Relaxed structures: Pnma CoB(001) on Pnma YAlO3(110)

3 cells of CoB(001) on 1 of YAlO3(110), with [100] along [001]; the film is strained by +1.2% and −0.5% in the plane and +0.0% along its normal. The learned potential PET-MAD placed the film on the substrate, for up to three pairs of terminations. DFT then relaxed up to 6 Å on each side of the interface, with the rest of the substrate held and the rest of the film rigid, and the same atoms of each slab alone.

The interface (18 Al, 36 B, 36 Co, 54 O and 18 Y atoms), relaxed in r2SCAN+rVV10:
162
Lattice="5.168 0 0 0 9.0734 0 0 0 44.8" pbc="T T F"
O 2.146 6.541 6.759
O 4.183 4.306 6.997
Y 0.045 6.351 6.969
O 4.309 8.33 6.976
Al 2.788 7.779 7.853
Al 0.048 3.441 8.074
O 1.379 2.341 8.317
Y 0.005 0.426 8.642
O 0.608 4.949 8.846
Y 2.775 4.698 8.88
O 1.109 7.567 8.92
O 2.961 0.229 8.961
O 3.736 6.667 8.955
O 4.057 2.684 9.204
Al 2.515 1.803 9.882
Al 0.07 6.343 10.007
O 1.034 0.924 10.655
O 2.125 3.394 10.825
Y 2.522 8.016 10.831
O 4.142 5.136 11.022
O 1.532 6.013 11.1
O 4.735 7.771 11.141
Y 5.091 3.11 11.29
O 3.626 1.167 11.396
Al 5.161 0.245 12.105
Al 2.582 4.793 12.055
O 1.518 8.413 12.811
Y 0.061 6.433 12.961
O 0.429 1.8 13.095
O 3.65 3.608 13.182
O 1.066 4.398 13.188
O 3.013 6.207 13.275
Y 2.645 1.573 13.409
O 4.102 8.667 13.559
Al 0 3.227 14.261
Al 2.584 7.763 14.261
O 1.066 6.86 14.963
Y 2.523 4.88 15.113
O 2.155 0.247 15.247
O 4.102 2.055 15.335
O 1.518 2.846 15.34
O 4.739 4.654 15.428
Y 5.107 0.02 15.562
O 3.65 7.114 15.712
Al 2.584 1.674 16.414
Al 0 6.211 16.414
O 1.518 5.307 17.116
Y 0.061 3.328 17.266
O 0.429 7.768 17.4
O 3.65 0.502 17.488
O 1.066 1.293 17.493
O 3.013 3.101 17.58
Y 2.645 7.541 17.714
O 4.102 5.562 17.864
Al 0 0.121 18.566
Al 2.584 4.658 18.566
O 1.066 3.755 19.268
Y 2.523 1.775 19.419
O 2.155 6.215 19.552
O 4.102 8.023 19.64
O 1.518 8.814 19.645
O 4.739 1.548 19.733
Y 5.107 5.989 19.867
O 3.65 4.009 20.017
Al 0.01 3.103 20.73
Al 2.583 7.634 20.746
O 1.552 2.191 21.426
Y 0.076 0.248 21.551
O 0.422 4.661 21.681
O 3.634 6.428 21.774
O 1.029 7.295 21.797
O 3.032 9.049 21.948
Y 2.636 4.401 21.978
O 4.161 2.433 22.203
Al 5.13 6.067 22.844
Al 2.662 1.543 22.937
O 1.119 0.663 23.633
O 2.192 3.093 23.843
O 1.515 5.734 23.803
Y 2.458 7.744 23.819
O 4.083 4.814 23.974
O 4.611 7.462 24.018
Y 5.154 2.825 24.294
O 3.788 0.923 24.422
Al 5.163 8.975 24.826
Al 2.445 4.602 24.874
O 1.175 8.02 25.709
O 0.966 4.154 25.796
Y 0.03 6.096 25.921
O 2.944 5.938 26.025
B 2.937 6.027 27.459
Co 1.508 4.194 27.648
Co 1.586 7.869 27.629
Co 1.636 1.475 27.754
B 3.082 3.006 27.753
B 3.167 9.038 27.799
Co 4.059 1.515 28.513
B 0.338 2.957 28.545
Co 4.067 4.572 28.53
B 0.461 6.004 28.508
Co 4.089 7.416 28.488
B 0.29 9.067 28.481
Co 2.23 6.021 29.443
B 0.736 1.466 29.527
B 0.741 4.49 29.512
B 0.76 7.55 29.472
Co 2.256 3.007 29.604
Co 2.267 9.028 29.608
B 3.356 1.482 30.51
Co 4.857 2.999 30.489
B 3.365 4.526 30.476
Co 4.871 6.024 30.477
B 3.362 7.504 30.477
Co 4.854 9.023 30.464
B 3.024 6.016 31.438
Co 1.523 1.474 31.474
B 3.028 3 31.467
Co 1.531 4.526 31.461
Co 1.53 7.507 31.458
B 3.033 9.033 31.467
Co 4.121 1.483 32.414
B 0.441 2.99 32.418
Co 4.121 4.508 32.414
B 0.441 6.014 32.418
Co 4.121 7.532 32.414
B 0.441 9.039 32.418
B 0.78 1.477 33.39
Co 2.268 2.984 33.392
B 0.78 4.501 33.39
Co 2.268 6.008 33.392
B 0.78 7.526 33.39
Co 2.268 9.033 33.392
B 3.365 1.475 34.347
Co 4.86 2.989 34.345
B 3.365 4.5 34.347
Co 4.86 6.014 34.345
B 3.365 7.524 34.347
Co 4.86 9.038 34.345
Co 1.536 1.475 35.309
B 3.018 2.987 35.309
Co 1.536 4.5 35.309
B 3.018 6.012 35.309
Co 1.536 7.524 35.309
B 3.018 9.036 35.309
Co 4.146 1.475 36.219
Co 4.146 4.499 36.219
Co 4.146 7.524 36.219
B 0.475 2.988 36.307
B 0.475 6.012 36.307
B 0.475 9.037 36.307
B 0.809 1.475 37.287
Co 2.296 2.989 37.308
B 0.809 4.5 37.287
Co 2.296 6.014 37.308
B 0.809 7.524 37.287
Co 2.296 9.038 37.308
B 3.361 1.474 38.051
Co 4.714 2.985 38.077
B 3.361 4.499 38.051
Co 4.714 6.009 38.077
B 3.361 7.524 38.051
Co 4.714 9.034 38.077

The strained slab of Pnma CoB(001) alone (36 B and 36 Co atoms), relaxed in r2SCAN+rVV10:
72
Lattice="5.168 0 0 0 9.0734 0 0 0 24" pbc="T T F"
Co 1.685 1.473 6.808
Co 1.685 4.498 6.808
Co 1.685 7.522 6.808
B 3.068 2.986 6.868
B 3.068 6.01 6.868
B 3.068 9.035 6.868
Co 4.094 1.474 7.612
B 0.422 2.986 7.579
Co 4.094 4.498 7.612
B 0.422 6.01 7.579
Co 4.094 7.523 7.612
B 0.422 9.035 7.579
B 0.766 1.473 8.585
B 0.766 4.498 8.585
B 0.766 7.522 8.585
Co 2.264 2.985 8.681
Co 2.264 6.01 8.681
Co 2.264 9.034 8.681
B 3.395 1.474 9.588
Co 4.891 2.987 9.562
B 3.395 4.498 9.588
Co 4.891 6.011 9.562
B 3.395 7.523 9.588
Co 4.891 9.036 9.562
Co 1.554 1.472 10.566
B 3.055 2.986 10.557
Co 1.554 4.496 10.566
B 3.055 6.011 10.557
Co 1.554 7.521 10.566
B 3.055 9.035 10.557
Co 4.148 1.478 11.511
B 0.468 2.984 11.514
Co 4.148 4.503 11.511
B 0.468 6.009 11.514
Co 4.148 7.527 11.511
B 0.468 9.033 11.514
B 0.808 1.471 12.486
Co 2.295 2.978 12.489
B 0.808 4.496 12.486
Co 2.295 6.003 12.489
B 0.808 7.52 12.486
Co 2.295 9.027 12.489
B 3.393 1.47 13.443
Co 4.887 2.984 13.442
B 3.393 4.495 13.443
Co 4.887 6.008 13.442
B 3.393 7.519 13.443
Co 4.887 9.033 13.442
Co 1.564 1.47 14.405
B 3.046 2.982 14.405
Co 1.564 4.494 14.405
B 3.046 6.006 14.405
Co 1.564 7.519 14.405
B 3.046 9.031 14.405
Co 4.174 1.469 15.315
Co 4.174 4.494 15.315
Co 4.174 7.518 15.315
B 0.502 2.982 15.403
B 0.502 6.007 15.403
B 0.502 9.031 15.403
B 0.837 1.47 16.384
Co 2.324 2.984 16.404
B 0.837 4.494 16.384
Co 2.324 6.008 16.404
B 0.837 7.519 16.384
Co 2.324 9.033 16.404
B 3.389 1.469 17.148
B 3.389 4.494 17.148
B 3.389 7.518 17.148
Co 4.742 2.979 17.173
Co 4.742 6.004 17.173
Co 4.742 9.028 17.173

The interface (18 Al, 36 B, 36 Co, 54 O and 18 Y atoms), relaxed in r2SCAN+rVV10:
162
Lattice="5.168 0 0 0 9.0734 0 0 0 44.8" pbc="T T F"
O 2.383 8.734 6.623
Y 2.731 1.771 6.837
O 4.943 1.735 7.012
O 3.487 3.882 7.245
Al 5.025 3.294 8.028
Al 2.568 7.864 8.072
O 1.556 2.393 8.637
Y 0.11 0.488 8.843
O 0.455 4.808 8.835
O 3.579 6.697 8.919
O 1.068 7.543 8.974
O 3.066 0.243 9.093
Y 2.64 4.615 9.126
O 4.135 2.613 9.475
Al 5.162 6.291 9.898
Al 2.603 1.785 10.144
O 1.098 0.877 10.794
Y 2.532 7.928 10.967
O 2.157 3.34 11.065
O 4.089 5.165 11.086
O 1.492 5.938 11.119
O 4.741 7.755 11.191
Y 5.124 3.164 11.395
O 3.651 1.126 11.552
Al 5.166 0.235 12.211
Al 2.584 4.784 12.176
O 1.518 8.413 12.911
Y 0.061 6.433 13.061
O 0.429 1.8 13.195
O 3.65 3.608 13.283
O 1.066 4.398 13.288
O 3.013 6.207 13.376
Y 2.645 1.573 13.509
O 4.102 8.667 13.66
Al 0 3.227 14.362
Al 2.584 7.763 14.362
O 1.066 6.86 15.064
Y 2.523 4.88 15.214
O 2.155 0.247 15.348
O 4.102 2.055 15.435
O 1.518 2.846 15.44
O 4.739 4.654 15.528
Y 5.107 0.02 15.662
O 3.65 7.114 15.812
Al 2.584 1.674 16.514
Al 0 6.211 16.514
O 1.518 5.307 17.216
Y 0.061 3.328 17.366
O 0.429 7.768 17.5
O 3.65 0.502 17.588
O 1.066 1.293 17.593
O 3.013 3.101 17.681
Y 2.645 7.541 17.814
O 4.102 5.562 17.965
Al 0 0.121 18.667
Al 2.584 4.658 18.667
O 1.066 3.755 19.369
Y 2.523 1.775 19.519
O 2.155 6.215 19.653
O 4.102 8.023 19.74
O 1.518 8.814 19.745
O 4.739 1.548 19.833
Y 5.107 5.989 19.967
O 3.65 4.009 20.117
Al 5.165 3.11 20.821
Al 2.587 7.641 20.829
O 1.512 2.236 21.511
Y 0.04 0.174 21.659
O 0.417 4.66 21.848
O 3.005 0.011 21.939
O 3.668 6.487 21.868
O 1.089 7.241 21.927
Y 2.629 4.491 22.075
O 4.068 2.477 22.256
Al 2.579 1.554 22.895
Al 5.151 6.134 23.091
O 1.099 0.682 23.579
Y 2.499 7.757 23.862
O 2.133 3.108 24.028
O 4.032 4.956 23.977
O 1.544 5.694 24.115
O 4.687 7.62 24.077
Y 5.065 2.973 24.2
O 3.669 0.879 24.346
Al 0.067 0.037 24.952
Al 2.623 4.6 25.011
O 1.485 8.391 25.811
O 0.369 1.683 25.88
Y 2.496 1.362 26.147
O 3.553 3.551 26.128
B 3.905 3.582 27.519
Co 0.573 8.054 27.629
Co 0.36 2.119 27.803
Co 0.515 5.067 27.789
B 4.331 6.604 27.797
B 4.307 0.515 27.933
B 1.725 3.586 28.574
Co 3.219 5.163 28.579
B 1.702 6.571 28.563
Co 3.223 8.104 28.605
B 1.682 0.564 28.674
Co 3.144 2.036 28.707
B 1.311 2.096 29.623
B 1.359 5.084 29.585
Co 5.054 6.638 29.648
B 1.388 8.099 29.577
Co 5.052 0.529 29.678
Co 4.997 3.575 29.66
Co 2.416 0.542 30.596
B 3.908 2.072 30.612
Co 2.404 3.6 30.564
B 3.916 5.102 30.563
Co 2.401 6.606 30.562
B 3.901 8.108 30.59
B 4.244 3.594 31.545
B 4.241 6.603 31.545
B 4.244 0.549 31.569
Co 0.572 2.068 31.569
Co 0.575 5.097 31.559
Co 0.576 8.112 31.573
B 1.661 0.555 32.517
Co 3.149 2.074 32.514
B 1.661 3.58 32.517
Co 3.149 5.098 32.514
B 1.661 6.604 32.517
Co 3.149 8.123 32.514
Co 5.003 0.549 33.492
B 1.322 2.067 33.489
Co 5.003 3.574 33.492
B 1.322 5.091 33.489
Co 5.003 6.598 33.492
B 1.322 8.116 33.489
Co 2.41 0.555 34.445
B 3.905 2.066 34.446
Co 2.41 3.579 34.445
B 3.905 5.09 34.446
Co 2.41 6.604 34.445
B 3.905 8.115 34.446
B 4.252 0.553 35.408
Co 0.566 2.065 35.408
B 4.252 3.578 35.408
Co 0.566 5.09 35.408
B 4.252 6.602 35.408
Co 0.566 8.114 35.408
Co 3.124 2.065 36.318
Co 3.124 5.09 36.318
Co 3.124 8.114 36.318
B 1.627 0.554 36.407
B 1.627 3.578 36.407
B 1.627 6.603 36.407
Co 4.974 0.555 37.407
B 1.293 2.065 37.387
Co 4.974 3.579 37.407
B 1.293 5.09 37.387
Co 4.974 6.604 37.407
B 1.293 8.114 37.387
Co 2.556 0.551 38.176
B 3.909 2.065 38.151
Co 2.556 3.575 38.176
B 3.909 5.089 38.151
Co 2.556 6.6 38.176
B 3.909 8.114 38.151

The interface (18 Al, 36 B, 36 Co, 54 O and 18 Y atoms), relaxed in r2SCAN+rVV10:
162
Lattice="5.168 0 0 0 9.0734 0 0 0 44.8" pbc="T T F"
O 2.146 6.541 6.767
O 4.183 4.306 7.005
Y 0.045 6.351 6.977
O 4.309 8.33 6.983
Al 2.788 7.779 7.86
Al 0.048 3.441 8.082
O 1.379 2.341 8.325
Y 0.005 0.426 8.649
Y 2.775 4.698 8.887
O 0.608 4.949 8.853
O 1.109 7.567 8.928
O 2.961 0.229 8.969
O 3.736 6.667 8.963
O 4.057 2.684 9.211
Al 2.515 1.803 9.89
Al 0.07 6.343 10.014
O 1.034 0.924 10.663
O 2.125 3.394 10.832
Y 2.522 8.016 10.839
O 4.142 5.136 11.029
O 1.532 6.013 11.108
O 4.735 7.771 11.149
Y 5.091 3.11 11.298
O 3.626 1.167 11.404
Al 5.161 0.245 12.113
Al 2.582 4.793 12.062
O 1.518 8.413 12.818
Y 0.061 6.433 12.968
O 0.429 1.8 13.102
O 3.65 3.608 13.19
O 1.066 4.398 13.195
O 3.013 6.207 13.283
Y 2.645 1.573 13.417
O 4.102 8.667 13.567
Al 0 3.227 14.269
Al 2.584 7.763 14.269
O 1.066 6.86 14.971
Y 2.523 4.88 15.121
O 2.155 0.247 15.255
O 4.102 2.055 15.343
O 1.518 2.846 15.348
O 4.739 4.654 15.435
Y 5.107 0.02 15.569
O 3.65 7.114 15.719
Al 2.584 1.674 16.421
Al 0 6.211 16.421
O 1.518 5.307 17.123
Y 0.061 3.328 17.273
O 0.429 7.768 17.407
O 3.65 0.502 17.495
O 1.066 1.293 17.5
O 3.013 3.101 17.588
Y 2.645 7.541 17.722
O 4.102 5.562 17.872
Al 0 0.121 18.574
Al 2.584 4.658 18.574
O 1.066 3.755 19.276
Y 2.523 1.775 19.426
O 2.155 6.215 19.56
O 4.102 8.023 19.648
O 4.739 1.548 19.74
O 1.518 8.814 19.653
Y 5.107 5.989 19.874
O 3.65 4.009 20.024
Al 0.009 3.102 20.738
Al 2.583 7.638 20.751
O 1.553 2.191 21.437
Y 0.079 0.251 21.571
O 0.424 4.663 21.678
O 3.633 6.432 21.782
O 1.028 7.298 21.799
Y 2.636 4.397 21.982
O 3.034 9.052 21.96
O 4.164 2.429 22.218
Al 5.133 6.069 22.841
Al 2.666 1.541 22.959
O 1.13 0.657 23.665
O 1.518 5.723 23.785
Y 2.468 7.731 23.818
O 2.196 3.097 23.855
O 4.095 4.81 23.968
O 4.625 7.477 24.02
Y 5.162 2.818 24.31
O 3.806 0.929 24.436
Al 2.449 4.612 24.867
Al 0.009 8.978 24.882
O 1.192 7.965 25.716
O 0.982 4.168 25.818
Y 0.019 6.082 25.888
O 2.966 5.945 25.981
B 2.877 6.051 27.432
Co 1.535 7.866 27.635
B 2.969 0.045 27.727
Co 1.569 1.506 27.749
B 2.942 2.98 27.718
Co 1.465 4.202 27.681
B 3.417 7.535 28.326
B 3.332 4.546 28.426
Co 4.771 0.035 28.518
B 3.406 1.514 28.483
Co 4.732 3.015 28.56
Co 4.71 6.017 28.577
Co 2.108 6.049 29.412
B 0.682 4.529 29.543
B 0.678 7.56 29.505
B 0.684 1.511 29.55
Co 2.116 3.012 29.617
Co 2.106 9.063 29.608
Co 4.013 1.5 30.505
B 0.291 3.02 30.525
Co 3.992 4.531 30.487
B 0.314 6.045 30.48
Co 4.002 7.562 30.464
B 0.287 9.063 30.51
B 2.911 6.043 31.433
Co 1.424 7.527 31.449
Co 1.422 1.5 31.48
B 2.912 3.022 31.476
Co 1.421 4.557 31.46
B 2.913 9.055 31.471
B 3.253 1.501 32.428
Co 4.742 3.019 32.431
B 3.253 4.525 32.428
Co 4.742 6.043 32.431
B 3.253 7.55 32.428
Co 4.742 9.068 32.431
B 0.67 1.5 33.396
Co 2.158 3.018 33.392
B 0.67 4.525 33.396
Co 2.158 6.043 33.392
B 0.67 7.549 33.396
Co 2.158 9.067 33.392
Co 4.015 1.504 34.33
Co 4.015 4.528 34.33
Co 4.015 7.553 34.33
B 0.328 3.014 34.355
B 0.328 6.039 34.355
B 0.328 9.063 34.355
Co 1.438 1.503 35.325
B 2.877 3.016 35.314
Co 1.438 4.527 35.325
B 2.877 6.041 35.314
Co 1.438 7.552 35.325
B 2.877 9.065 35.314
Co 4.683 3.015 36.219
Co 4.683 6.04 36.219
Co 4.683 9.064 36.219
B 3.282 1.504 36.28
B 3.282 4.528 36.28
B 3.282 7.553 36.28
Co 2.157 3.014 37.243
Co 2.157 6.039 37.243
Co 2.157 9.063 37.243
B 0.847 1.503 37.468
B 0.847 4.527 37.468
B 0.847 7.552 37.468
Co 4.164 1.502 38.09
B 0.272 3.016 38.09
Co 4.164 4.526 38.09
B 0.272 6.04 38.09
Co 4.164 7.551 38.09
B 0.272 9.065 38.09

The strained slab of Pnma CoB(001) alone (36 B and 36 Co atoms), relaxed in r2SCAN+rVV10:
72
Lattice="5.168 0 0 0 9.0734 0 0 0 24" pbc="T T F"
Co 1.747 1.482 6.828
B 3.048 2.994 6.806
Co 1.747 4.506 6.828
B 3.048 6.018 6.806
Co 1.747 7.53 6.828
B 3.048 9.043 6.806
B 3.627 1.482 7.394
B 3.627 4.506 7.394
B 3.627 7.531 7.394
Co 4.932 2.994 7.62
Co 4.932 6.019 7.62
Co 4.932 9.043 7.62
B 0.818 1.482 8.627
B 0.818 4.506 8.627
B 0.818 7.531 8.627
Co 2.188 2.994 8.676
Co 2.188 6.018 8.676
Co 2.188 9.043 8.676
Co 4.122 1.482 9.56
B 0.383 2.994 9.598
Co 4.122 4.506 9.56
B 0.383 6.019 9.598
Co 4.122 7.531 9.56
B 0.383 9.043 9.598
Co 1.534 1.482 10.565
B 3.021 2.993 10.551
Co 1.534 4.506 10.565
B 3.021 6.017 10.551
Co 1.534 7.531 10.565
B 3.021 9.041 10.551
B 3.361 1.478 11.518
Co 4.85 2.997 11.521
B 3.361 4.503 11.518
Co 4.85 6.021 11.521
B 3.361 7.527 11.518
Co 4.85 9.046 11.521
B 0.778 1.478 12.485
Co 2.266 2.996 12.481
B 0.778 4.502 12.485
Co 2.266 6.02 12.481
B 0.778 7.527 12.485
Co 2.266 9.045 12.481
Co 4.123 1.482 13.419
B 0.436 2.992 13.444
Co 4.123 4.506 13.419
B 0.436 6.016 13.444
Co 4.123 7.53 13.419
B 0.436 9.041 13.444
Co 1.546 1.48 14.414
B 2.985 2.994 14.403
Co 1.546 4.505 14.414
B 2.985 6.018 14.403
Co 1.546 7.529 14.414
B 2.985 9.043 14.403
Co 4.791 2.993 15.308
Co 4.791 6.017 15.308
Co 4.791 9.042 15.308
B 3.391 1.481 15.37
B 3.391 4.506 15.37
B 3.391 7.53 15.37
Co 2.265 2.992 16.332
Co 2.265 6.016 16.332
Co 2.265 9.041 16.332
B 0.955 1.48 16.558
B 0.955 4.505 16.558
B 0.955 7.529 16.558
Co 4.273 1.48 17.179
B 0.38 2.993 17.179
Co 4.273 4.504 17.179
B 0.38 6.018 17.179
Co 4.273 7.529 17.179
B 0.38 9.042 17.179
